Relaxed structures from a DFT study of interstitial C near the interface of SiO2 on the polar faces of 4H-SiC

They can include metastable forms and reference structures, such as a clean host or a free molecule. Learned potentials proposed many of the starting structures, and made any amorphous part.

A periodic cell (C92H8O63Si120, charge -1, net moment 1 μB), relaxed in r2SCAN:
283
Lattice="11.0972 0 0 -0.4268 11.089 0 -0.8096 0.6209 25.9901" pbc="T T T"
C 0.976 5.224 0.312
C 4.134 4.603 0.355
C 3.238 7.696 0.419
C 4.957 1.651 0.631
Si 2.733 5.845 0.592
C 6.195 6.871 0.645
C 7.969 1.043 0.737
C 1.91 2.37 0.738
C 8.309 9.026 0.693
C 2.346 10.551 0.72
C 10.87 0.11 0.753
C 10.022 3.058 0.752
C 7.06 3.908 0.779
C 9.29 6.074 0.842
C 0.226 8.275 0.8
C 5.327 9.825 0.77
Si 3.637 2.921 1.197
Si 6.614 2.192 1.348
Si 0.648 3.614 1.297
Si 5.745 5.148 1.252
Si 7.911 7.307 1.338
Si 4.89 8.078 1.272
Si 1.936 8.772 1.305
Si 7.055 10.321 1.261
Si 4.049 11.05 1.341
Si 1.485 0.654 1.358
Si 8.775 4.342 1.386
Si 0.03 6.519 1.449
Si 10.023 9.479 1.37
Si 9.652 1.375 1.473
C 2.15 6.111 2.214
C 3.615 2.929 3.148
C 1.472 0.683 3.245
C 6.59 2.167 3.236
C 0.625 3.65 3.224
C 5.714 5.131 3.174
C 7.857 7.332 3.227
C 4.858 8.069 3.185
C 1.908 8.818 3.228
C 7.035 10.32 3.184
C 4.036 11.046 3.228
C 9.602 1.402 3.315
C 8.736 4.364 3.265
C -0.271 6.586 3.335
C 10.002 9.528 3.257
C 2.727 5.863 3.519
Si 6.169 0.441 3.848
Si 3.187 1.195 3.837
Si 5.301 3.409 3.833
Si 7.433 5.604 3.839
Si 6.574 8.576 3.814
Si 0.211 1.925 3.888
Si 8.297 2.647 3.88
Si 2.326 4.109 3.905
Si 10.44 4.871 3.899
Si 4.463 6.357 3.885
Si 1.44 7.106 3.917
Si 9.56 7.808 3.888
Si 3.594 9.31 3.855
Si 0.625 10.038 3.868
Si 8.73 10.761 3.884
C 6.161 0.431 5.75
C 5.301 3.398 5.748
C 7.431 5.607 5.746
C 6.572 8.58 5.73
C 3.18 1.186 5.755
C 0.191 1.917 5.781
C 8.289 2.645 5.769
C 2.325 4.111 5.802
C 10.437 4.862 5.791
C 4.461 6.362 5.78
C 1.441 7.13 5.831
C 9.557 7.83 5.784
C 3.595 9.313 5.765
C 0.61 10.053 5.776
C 8.714 10.772 5.774
Si 1.472 0.688 6.393
Si 9.571 1.41 6.377
Si 6.576 2.152 6.372
Si 3.606 2.898 6.407
Si 0.622 3.637 6.406
Si 8.72 4.375 6.374
Si 5.724 5.124 6.379
Si 2.733 5.873 6.388
Si -0.243 6.604 6.398
Si 7.847 7.343 6.362
Si 4.875 8.085 6.386
Si 1.887 8.825 6.415
Si 9.998 9.548 6.397
Si 7.005 10.291 6.386
Si 4.028 11.036 6.384
C 7.845 7.345 8.248
C 1.469 0.689 8.296
C 9.568 1.406 8.261
C 6.572 2.14 8.266
C 3.608 2.895 8.308
C 0.626 3.639 8.286
C 8.716 4.37 8.262
C 5.718 5.121 8.266
C 2.745 5.858 8.3
C -0.238 6.594 8.279
C 4.875 8.083 8.286
C 1.897 8.825 8.309
C 10 9.552 8.291
C 7.004 10.293 8.289
C 4.025 11.036 8.293
Si 9.142 6.126 8.845
Si 7.865 0.93 8.916
Si 4.876 1.663 8.948
Si 1.898 2.415 8.936
Si 10.023 3.12 8.864
Si 6.982 3.869 8.851
Si 4.021 4.624 8.929
Si 1.036 5.362 8.925
Si 6.15 6.845 8.901
Si 3.174 7.584 8.929
Si 0.184 8.317 8.914
Si 8.285 9.059 8.907
Si 5.298 9.8 8.929
Si 2.321 10.544 8.928
Si -0.674 11.282 8.912
C 10.035 3.106 10.73
C 6.972 3.858 10.707
C 9.143 6.13 10.697
C 7.868 0.933 10.836
C 1.896 2.422 10.847
C 4.025 4.622 10.842
C 1.037 5.356 10.84
C 6.152 6.841 10.803
C 3.18 7.582 10.84
C 0.179 8.309 10.81
C 8.283 9.057 10.809
C 5.298 9.798 10.839
C 2.316 10.542 10.821
C -0.679 11.288 10.812
C 4.871 1.661 10.883
Si 8.717 4.365 11.123
Si 1.46 0.689 11.425
Si 5.758 5.103 11.406
Si -0.273 6.574 11.412
Si 7.867 7.311 11.405
Si 1.883 8.814 11.432
Si 10 9.556 11.41
Si 9.575 1.437 11.465
Si 6.596 2.173 11.464
Si 3.59 2.912 11.511
Si 0.59 3.634 11.47
Si 2.751 5.857 11.469
Si 4.888 8.073 11.476
Si 7.009 10.291 11.451
Si 4.01 11.011 11.49
C 8.726 4.348 12.849
C 1.463 0.688 13.286
C 5.803 5.089 13.291
C -0.299 6.544 13.319
C 7.887 7.282 13.305
C 1.865 8.807 13.31
C 10.003 9.57 13.285
C 7.01 10.288 13.344
C 6.608 2.184 13.404
C 0.552 3.635 13.429
C 2.77 5.87 13.379
C 4.907 8.064 13.424
C 4.006 10.989 13.413
C 9.572 1.462 13.453
C 3.571 2.929 13.477
Si 7.623 5.449 13.821
Si 8.343 2.888 13.905
Si 10.183 4.804 13.873
Si 4.541 6.307 13.941
Si 1.407 7.084 13.913
Si 9.583 7.825 13.866
Si 0.605 10.055 13.903
Si 6.156 0.433 13.974
Si 3.152 1.156 13.976
Si 0.214 1.884 14.012
Si 5.335 3.42 13.979
Si 6.649 8.536 13.981
Si 3.543 9.226 14.043
Si 8.716 10.787 13.951
Si 2.236 4.203 14.053
C 8.707 4.418 15.174
H 1.246 7.159 15.361
O 9.527 7.956 15.499
O 6.036 0.419 15.591
O 2.951 1.036 15.611
O 5.493 3.626 15.616
O 4.777 6.168 15.575
O 6.974 8.571 15.617
O 0.66 10.221 15.553
O 8.719 10.528 15.587
O 0.423 1.669 15.677
O 1.987 4.48 15.672
O 3.313 8.949 15.663
Si 8.473 9.015 16.15
Si 1.526 0.553 16.238
H 8.687 4.459 16.26
Si 5.171 4.917 16.54
Si 6.215 0.727 17.149
H 10.389 1.736 17.094
Si 2.385 5.131 17.108
O 2.422 6.748 17.11
Si 3.074 8.238 17.115
O 7.435 1.772 17.303
O 3.867 4.576 17.432
O 6.264 5.275 17.671
O 8.741 8.95 17.718
O 4.879 1.422 17.763
O 4.547 8.15 17.765
O 1.227 11.505 17.838
O 9.998 1.504 17.949
O 6.09 10.383 17.861
O 2.102 9.104 18.077
O 1.476 4.565 18.32
Si 8.59 2.131 18.378
O 8.708 3.752 18.511
Si 5.572 9.044 18.622
O 8.935 6.457 18.692
Si 8.38 7.964 18.942
Si 1.471 10.319 18.946
O 6.767 8.045 19.053
Si 4.544 2.192 19.154
O 2.981 2.581 19.255
Si 5.875 5.018 19.267
O 5.48 3.461 19.414
Si 8.695 5.052 19.482
Si 1.865 3.676 19.634
O 0.041 10.001 19.614
O 8.13 1.423 19.76
H 4.827 5.911 19.751
O 4.811 9.537 19.94
O 7.224 5.206 20.143
O 0.512 2.955 20.158
O 2.48 10.654 20.19
O 4.94 1.146 20.312
O 9.046 8.551 20.275
O 9.801 4.836 20.631
Si 4.043 10.738 20.674
Si 10.086 9.67 20.798
O 2.419 4.62 20.853
Si 8.649 1.133 21.262
Si -0.521 3.558 21.27
O 9.236 10.957 21.28
O 9.51 2.44 21.697
O 1.005 6.631 21.749
O -0.202 9.016 22.032
O 7.337 0.899 22.192
Si 1.641 5.197 22.167
O 4.552 10.595 22.201
O 0.413 4.149 22.468
Si 0.171 7.616 22.733
O 9.874 6.854 23.137
Si 5.63 11.462 23.065
O 2.575 5.435 23.463
O 5.188 1.464 23.829
O 8.611 4.463 24.031
O 1.196 7.922 23.96
O 4.286 3.674 24.117
O 4.01 8.26 24.139
O 5.125 6.033 24.202
O 6.745 8.242 24.24
O 2.375 10.209 24.159
O 9.713 2.058 24.304
O 8.745 10.39 24.318
O 6.199 10.624 24.302
O 0.007 11.325 24.3
O 2.622 1.667 24.371
Si 9.444 5.86 24.352
Si 3.792 5.129 24.51
Si 2.505 8.665 24.612
Si 4.111 2.214 24.737
Si 5.356 7.545 24.756
Si 7.37 9.659 24.834
Si 1.512 11.371 24.865
Si 9.638 11.664 24.881
Si 8.734 3.15 25.022
O -0.244 5.386 24.997
O 7.396 2.155 25.322
O 8.595 6.786 25.369
H 1.018 3.003 25.633
H 6.284 4.508 25.674
H -0.633 8.831 25.697
H 4.488 10.47 25.667

A periodic cell (C92H8O63Si120), relaxed in r2SCAN:
283
Lattice="11.0972 0 0 -0.4268 11.089 0 -0.8096 0.6209 25.9901" pbc="T T T"
C 9.929 2.957 0.464
C 4.103 4.656 0.526
C 3.136 7.637 0.648
C 10.847 0.115 0.714
C 7.862 1.018 0.745
C 4.893 1.655 0.655
C 6.161 6.875 0.703
C 8.266 9.026 0.699
C 2.258 10.645 0.75
C 7.041 3.899 0.803
C 9.242 6.022 0.766
C 0.197 8.225 0.822
C 5.261 9.82 0.774
C 1.769 2.692 1.06
C 1.113 5.131 1.238
Si 2.811 5.852 1.227
Si 3.624 2.96 1.266
Si 8.798 4.278 1.309
Si 5.766 5.147 1.319
Si 7.886 7.306 1.336
Si 4.864 8.091 1.338
Si 6.996 10.309 1.271
Si 1.415 0.777 1.415
Si 9.61 1.369 1.374
Si 6.562 2.194 1.384
Si 1.873 8.854 1.357
Si 9.994 9.483 1.36
Si 3.999 11.068 1.357
Si -0.163 6.499 1.503
C 1.105 3.866 1.861
C 9.608 1.425 3.245
C 3.651 2.934 3.2
C 0.643 3.659 3.25
C 8.782 4.357 3.215
C 5.754 5.138 3.218
C 2.823 5.896 3.198
C 7.896 7.333 3.225
C 4.894 8.102 3.225
C 1.912 8.838 3.243
C 10.009 9.549 3.246
C 7.035 10.33 3.186
C 4.032 11.061 3.24
C 1.469 0.693 3.28
C 6.595 2.178 3.259
C -0.228 6.619 3.344
Si 7.475 5.604 3.839
Si 6.609 8.59 3.833
Si 6.174 0.45 3.863
Si 3.195 1.21 3.869
Si 0.209 1.922 3.892
Si 8.317 2.653 3.866
Si 5.335 3.416 3.875
Si 2.411 4.183 3.882
Si 10.458 4.887 3.903
Si 4.495 6.383 3.87
Si 1.518 7.103 3.876
Si 9.587 7.841 3.903
Si 3.617 9.333 3.873
Si 0.623 10.052 3.887
Si 8.737 10.787 3.862
C 7.472 5.613 5.741
C 6.61 8.587 5.737
C 6.181 0.439 5.757
C 3.198 1.199 5.771
C 0.209 1.932 5.776
C 8.316 2.654 5.756
C 5.332 3.408 5.769
C 2.365 4.153 5.772
C 10.461 4.87 5.777
C 4.488 6.373 5.764
C 1.512 7.101 5.769
C 9.594 7.841 5.784
C 3.623 9.327 5.769
C 0.633 10.055 5.781
C 8.74 10.79 5.757
Si 1.49 0.697 6.402
Si 9.593 1.423 6.381
Si 6.606 2.159 6.382
Si 3.635 2.914 6.41
Si 0.653 3.653 6.393
Si 8.747 4.378 6.377
Si 5.76 5.136 6.38
Si 2.788 5.878 6.407
Si -0.203 6.607 6.38
Si 7.882 7.349 6.37
Si 4.907 8.096 6.389
Si 1.922 8.826 6.402
Si 10.02 9.563 6.402
Si 7.034 10.303 6.391
Si 4.051 11.049 6.4
C 7.876 7.352 8.247
C 1.491 0.697 8.295
C 9.594 1.415 8.258
C 6.601 2.148 8.267
C 3.631 2.908 8.303
C 0.66 3.65 8.27
C 8.747 4.376 8.256
C 5.749 5.134 8.262
C 2.778 5.867 8.3
C -0.199 6.604 8.257
C 4.904 8.091 8.282
C 1.922 8.822 8.291
C 10.024 9.562 8.288
C 7.032 10.303 8.288
C 4.05 11.044 8.297
Si 9.176 6.134 8.838
Si 7.892 0.939 8.923
Si 1.925 2.423 8.938
Si 10.054 3.127 8.862
Si 7.011 3.877 8.853
Si 4.053 4.632 8.934
Si 1.068 5.37 8.924
Si 6.181 6.854 8.905
Si 3.205 7.593 8.933
Si 0.21 8.325 8.911
Si 8.311 9.067 8.911
Si 5.326 9.809 8.933
Si 2.345 10.548 8.925
Si -0.65 11.29 8.917
Si 4.902 1.673 8.952
C 10.065 3.113 10.724
C 7 3.865 10.704
C 9.175 6.136 10.688
C 7.894 0.94 10.836
C 1.922 2.428 10.843
C 4.053 4.628 10.841
C 1.066 5.362 10.834
C 6.18 6.848 10.802
C 3.207 7.589 10.837
C 0.206 8.315 10.802
C 8.309 9.063 10.807
C 5.325 9.804 10.838
C 2.339 10.545 10.813
C -0.654 11.294 10.81
C 4.896 1.669 10.88
Si 8.747 4.372 11.121
Si 1.485 0.694 11.425
Si 5.787 5.11 11.409
Si -0.244 6.58 11.412
Si 7.896 7.317 11.405
Si 1.909 8.819 11.432
Si 10.026 9.562 11.411
Si 9.601 1.443 11.469
Si 6.622 2.18 11.467
Si 3.616 2.918 11.515
Si 0.617 3.639 11.472
Si 2.779 5.863 11.472
Si 4.916 8.079 11.481
Si 7.036 10.297 11.455
Si 4.034 11.016 11.49
C 8.752 4.353 12.846
C 1.489 0.692 13.283
C 5.829 5.093 13.29
C -0.273 6.549 13.313
C 7.914 7.285 13.301
C 1.889 8.812 13.306
C 10.028 9.574 13.281
C 7.034 10.293 13.344
C 6.633 2.188 13.402
C 0.578 3.64 13.426
C 2.796 5.874 13.379
C 4.932 8.069 13.425
C 4.028 10.993 13.409
C 9.597 1.467 13.451
C 3.596 2.932 13.477
Si 7.65 5.453 13.82
Si 8.369 2.893 13.905
Si 10.209 4.808 13.872
Si 4.568 6.311 13.945
Si 1.432 7.088 13.913
Si 9.609 7.83 13.865
Si 0.629 10.059 13.902
Si 6.177 0.436 13.974
Si 3.175 1.159 13.982
Si 0.239 1.888 14.014
Si 5.36 3.423 13.981
Si 6.675 8.54 13.982
Si 3.566 9.23 14.046
Si 8.741 10.791 13.952
Si 2.261 4.207 14.056
C 8.733 4.423 15.171
H 1.266 7.164 15.359
O 9.555 7.96 15.496
O 0.68 10.222 15.55
O 6.037 0.416 15.587
O 2.97 1.034 15.615
O 5.518 3.626 15.615
O 4.806 6.169 15.575
O 7.003 8.571 15.615
O 8.745 10.53 15.585
O 0.446 1.671 15.676
O 2.009 4.479 15.673
O 3.328 8.953 15.663
Si 1.544 0.55 16.245
Si 8.5 9.017 16.152
H 8.713 4.464 16.256
Si 5.196 4.916 16.542
Si 6.23 0.713 17.147
H 10.412 1.738 17.096
Si 2.409 5.131 17.11
O 2.441 6.746 17.098
Si 3.082 8.24 17.116
O 7.449 1.761 17.284
O 3.891 4.574 17.43
O 6.287 5.268 17.675
O 8.769 8.947 17.719
O 4.899 1.393 17.787
O 4.553 8.151 17.767
O 6.119 10.367 17.845
O 1.226 11.492 17.846
O 10.011 1.487 17.941
O 2.094 9.092 18.076
O 1.509 4.575 18.331
Si 8.6 2.113 18.363
O 8.717 3.735 18.497
Si 5.595 9.035 18.613
O 8.954 6.443 18.668
Si 8.4 7.949 18.933
O 6.787 8.031 19.038
Si 1.468 10.304 18.955
Si 4.574 2.175 19.174
O 3.019 2.592 19.271
Si 5.9 5 19.269
O 5.526 3.436 19.417
Si 8.713 5.04 19.458
Si 1.897 3.68 19.642
O 8.137 1.394 19.74
O 0.053 9.994 19.664
H 4.843 5.88 19.759
O 4.845 9.535 19.936
O 0.543 2.933 20.13
O 7.252 5.2 20.14
O 2.493 10.631 20.188
O 4.942 1.132 20.345
O 9.063 8.518 20.277
O 9.827 4.816 20.598
Si 4.05 10.713 20.674
Si 10.08 9.644 20.827
O 2.423 4.628 20.881
Si 8.632 1.113 21.249
Si -0.508 3.525 21.221
O 9.201 10.918 21.309
O 9.522 2.412 21.663
O 0.993 6.627 21.812
O 7.286 0.906 22.149
O -0.241 8.983 22.09
Si 1.62 5.178 22.19
O 4.535 10.537 22.213
O 0.407 4.107 22.435
Si 0.097 7.568 22.78
Si 5.591 11.467 23.039
O 9.789 6.777 23.094
O 2.486 5.404 23.545
O 5.08 1.466 23.744
O 8.392 4.377 23.909
O 1.034 7.824 24.103
O 9.153 1.758 24.177
Si 9.328 5.731 24.245
O 4.205 3.7 24.254
O 5.031 6.025 24.285
O 3.852 8.21 24.298
O 6.617 8.24 24.27
O 2.199 10.099 24.332
O 8.764 10.191 24.347
O 6.214 10.682 24.3
O -0.084 11.419 24.257
O 2.577 1.634 24.387
Si 3.68 5.156 24.619
Si 4.064 2.196 24.746
H 0.014 2.837 24.663
O -0.36 5.192 24.831
Si 5.253 7.535 24.825
Si 2.333 8.548 24.779
Si 7.309 9.629 24.833
Si 9.515 11.587 24.828
Si 8.351 3.015 24.859
Si 1.404 11.382 24.886
O 6.982 2.182 25.332
O 8.55 6.699 25.307
Si -0.22 3.821 25.727
H 6.2 4.51 25.7
H -0.634 8.787 25.718
H 4.425 10.448 25.67

A periodic cell (C92H8O63Si120), relaxed in r2SCAN:
283
Lattice="11.0972 0 0 -0.4268 11.089 0 -0.8096 0.6209 25.9901" pbc="T T T"
C 4.131 4.577 0.328
C 0.944 5.239 0.391
C 3.214 7.662 0.485
C 4.949 1.635 0.62
Si 2.735 5.795 0.572
C 6.179 6.858 0.648
C 10.859 0.11 0.749
C 7.958 1.033 0.732
C 1.898 2.366 0.727
C 8.293 9.021 0.69
C 2.333 10.542 0.73
C 10.006 3.049 0.752
C 7.046 3.894 0.769
C 9.239 6.067 0.815
C 0.204 8.286 0.786
C 5.313 9.808 0.771
Si 3.635 2.899 1.177
Si 5.739 5.135 1.244
Si 6.604 2.179 1.342
Si 0.621 3.583 1.305
Si 7.884 7.31 1.334
Si 4.891 8.066 1.291
Si 1.909 8.778 1.323
Si 7.042 10.314 1.258
Si 4.04 11.039 1.34
Si 1.472 0.649 1.357
Si 8.756 4.329 1.379
Si -0.088 6.55 1.398
Si 10.002 9.489 1.367
Si 9.638 1.366 1.473
C 2.293 6.149 2.23
C 3.621 2.931 3.131
C 1.47 0.685 3.241
C 6.591 2.162 3.23
C 0.633 3.651 3.219
C 5.722 5.121 3.166
C 7.862 7.328 3.221
C 4.863 8.063 3.199
C 1.902 8.822 3.236
C 7.032 10.319 3.181
C 4.035 11.045 3.226
C 9.602 1.402 3.313
C 8.738 4.362 3.255
C -0.248 6.578 3.294
C 10 9.529 3.252
C 2.749 5.908 3.511
Si 3.185 1.191 3.837
Si 5.31 3.402 3.832
Si 7.441 5.602 3.839
Si 6.583 8.58 3.823
Si 6.169 0.439 3.851
Si 0.21 1.921 3.892
Si 8.297 2.644 3.881
Si 2.338 4.09 3.886
Si 10.44 4.868 3.891
Si 4.519 6.352 3.905
Si 1.428 7.13 3.941
Si 9.566 7.808 3.879
Si 3.595 9.313 3.865
Si 0.618 10.046 3.874
Si 8.727 10.761 3.887
C 6.162 0.434 5.748
C 3.18 1.196 5.749
C 5.304 3.402 5.741
C 7.432 5.61 5.74
C 6.577 8.584 5.731
C 0.194 1.926 5.778
C 8.29 2.649 5.764
C 2.331 4.137 5.772
C 10.438 4.872 5.777
C 4.464 6.37 5.781
C 1.438 7.139 5.832
C 9.563 7.83 5.771
C 3.595 9.319 5.767
C 0.609 10.062 5.775
C 8.716 10.775 5.772
Si 1.472 0.696 6.398
Si 9.573 1.415 6.38
Si 6.579 2.155 6.375
Si 3.611 2.907 6.402
Si 0.621 3.648 6.398
Si 8.721 4.378 6.374
Si 5.73 5.125 6.385
Si 2.736 5.887 6.398
Si -0.246 6.608 6.406
Si 7.85 7.346 6.363
Si 4.88 8.097 6.394
Si 1.886 8.838 6.424
Si 9.999 9.552 6.399
Si 7.008 10.296 6.392
Si 4.029 11.044 6.389
C 7.849 7.35 8.244
C 1.471 0.695 8.293
C 9.571 1.411 8.257
C 6.574 2.145 8.262
C 3.607 2.905 8.297
C 0.632 3.648 8.273
C 8.719 4.375 8.255
C 5.721 5.127 8.263
C 2.747 5.865 8.296
C -0.237 6.599 8.277
C 4.878 8.089 8.285
C 1.898 8.831 8.308
C 10.002 9.555 8.287
C 7.006 10.299 8.288
C 4.026 11.043 8.291
Si 9.144 6.131 8.847
Si 7.868 0.936 8.919
Si 4.877 1.671 8.948
Si 1.9 2.422 8.935
Si 10.027 3.125 8.862
Si 6.985 3.873 8.852
Si 4.023 4.63 8.931
Si 1.038 5.368 8.928
Si 6.154 6.851 8.904
Si 3.177 7.592 8.934
Si 0.185 8.322 8.918
Si 8.287 9.064 8.91
Si 5.301 9.807 8.933
Si 2.323 10.551 8.931
Si -0.672 11.287 8.914
C 10.039 3.112 10.725
C 6.976 3.863 10.704
C 9.146 6.135 10.695
C 7.87 0.939 10.834
C 1.898 2.428 10.842
C 4.028 4.627 10.838
C 1.04 5.361 10.837
C 6.155 6.847 10.801
C 3.182 7.587 10.838
C 0.182 8.314 10.808
C 8.286 9.061 10.808
C 5.3 9.803 10.838
C 2.318 10.547 10.819
C -0.677 11.293 10.809
C 4.873 1.668 10.878
Si 8.721 4.37 11.124
Si 1.462 0.694 11.426
Si 5.762 5.108 11.407
Si -0.27 6.579 11.415
Si 7.87 7.316 11.408
Si 1.885 8.819 11.434
Si 10.002 9.561 11.412
Si 9.578 1.442 11.467
Si 6.598 2.179 11.466
Si 3.592 2.918 11.512
Si 0.593 3.639 11.471
Si 2.754 5.862 11.471
Si 4.892 8.078 11.479
Si 7.012 10.296 11.454
Si 4.012 11.017 11.492
C 8.729 4.352 12.848
C 1.466 0.693 13.283
C 5.806 5.093 13.289
C -0.296 6.548 13.317
C 7.891 7.286 13.304
C 1.867 8.812 13.309
C 10.005 9.575 13.284
C 7.012 10.293 13.344
C 6.611 2.188 13.401
C 0.555 3.639 13.425
C 2.773 5.874 13.377
C 4.91 8.068 13.423
C 4.009 10.994 13.412
C 9.575 1.466 13.451
C 3.574 2.933 13.474
Si 7.626 5.452 13.821
Si 8.346 2.892 13.905
Si 10.186 4.808 13.874
Si 4.545 6.311 13.943
Si 1.41 7.088 13.915
Si 9.586 7.83 13.867
Si 0.608 10.06 13.903
Si 6.158 0.438 13.975
Si 3.155 1.161 13.978
Si 0.217 1.888 14.013
Si 5.338 3.424 13.979
Si 6.652 8.54 13.983
Si 3.546 9.229 14.045
Si 8.719 10.791 13.952
Si 2.239 4.207 14.053
C 8.709 4.422 15.173
H 1.248 7.163 15.361
O 9.531 7.961 15.499
O 6.036 0.428 15.59
O 2.953 1.04 15.611
O 5.496 3.628 15.614
O 4.781 6.17 15.574
O 6.98 8.575 15.617
O 0.663 10.225 15.551
O 8.723 10.532 15.586
O 0.426 1.673 15.675
O 1.989 4.482 15.67
O 3.316 8.948 15.662
Si 1.528 0.556 16.24
Si 8.478 9.02 16.153
H 8.689 4.463 16.259
Si 5.174 4.918 16.541
H 10.397 1.743 17.099
Si 2.387 5.131 17.107
O 2.425 6.747 17.108
Si 3.077 8.237 17.115
Si 6.221 0.727 17.15
O 7.441 1.772 17.302
O 3.868 4.575 17.431
O 6.267 5.275 17.672
O 8.75 8.954 17.72
O 4.886 1.415 17.774
O 4.55 8.151 17.766
O 1.225 11.504 17.84
O 6.101 10.38 17.852
O 10.005 1.507 17.952
O 2.103 9.104 18.075
O 1.477 4.56 18.317
Si 8.595 2.132 18.376
O 8.713 3.753 18.512
Si 5.581 9.044 18.616
O 8.944 6.459 18.692
Si 8.387 7.965 18.942
Si 1.475 10.317 18.944
O 6.775 8.044 19.05
Si 4.551 2.191 19.16
O 2.987 2.578 19.259
Si 5.878 5.02 19.267
O 5.485 3.462 19.418
Si 8.698 5.055 19.479
Si 1.868 3.671 19.629
O 0.052 9.995 19.628
O 8.137 1.422 19.76
H 4.83 5.912 19.752
O 4.827 9.543 19.937
O 7.229 5.209 20.143
O 0.517 2.954 20.167
O 2.487 10.652 20.186
O 4.944 1.151 20.327
O 9.051 8.549 20.281
O 9.803 4.838 20.632
Si 4.048 10.736 20.668
O 2.42 4.622 20.849
Si 10.09 9.668 20.803
Si 8.656 1.132 21.258
Si -0.521 3.56 21.268
O 9.245 10.957 21.29
O 9.511 2.441 21.704
O 1.019 6.645 21.753
O -0.211 9.013 22.055
O 7.345 0.889 22.194
Si 1.641 5.199 22.153
O 4.546 10.582 22.203
O 0.408 4.163 22.473
Si 0.165 7.609 22.735
O 9.884 6.823 23.142
Si 5.63 11.453 23.05
O 2.573 5.439 23.459
O 5.193 1.456 23.822
O 8.625 4.449 24.033
O 1.161 7.888 24.005
O 4.27 3.652 24.096
O 5.135 6.013 24.202
O 3.971 8.213 24.18
O 6.721 8.238 24.241
O 2.364 10.166 24.209
O 9.716 2.047 24.302
O 8.735 10.376 24.321
O 6.186 10.621 24.303
O 0 11.3 24.306
O 2.619 1.634 24.368
Si 9.442 5.848 24.356
Si 3.795 5.112 24.481
Si 2.471 8.621 24.646
Si 4.107 2.193 24.72
Si 5.346 7.525 24.758
Si 7.353 9.655 24.827
Si 1.501 11.35 24.873
Si 9.629 11.65 24.874
Si 8.731 3.131 25.015
O -0.26 5.405 25.069
O 7.395 2.141 25.319
O 8.557 6.778 25.346
H 1.002 2.992 25.622
H 6.274 4.493 25.665
H -0.637 8.871 25.681
H 4.477 10.447 25.667
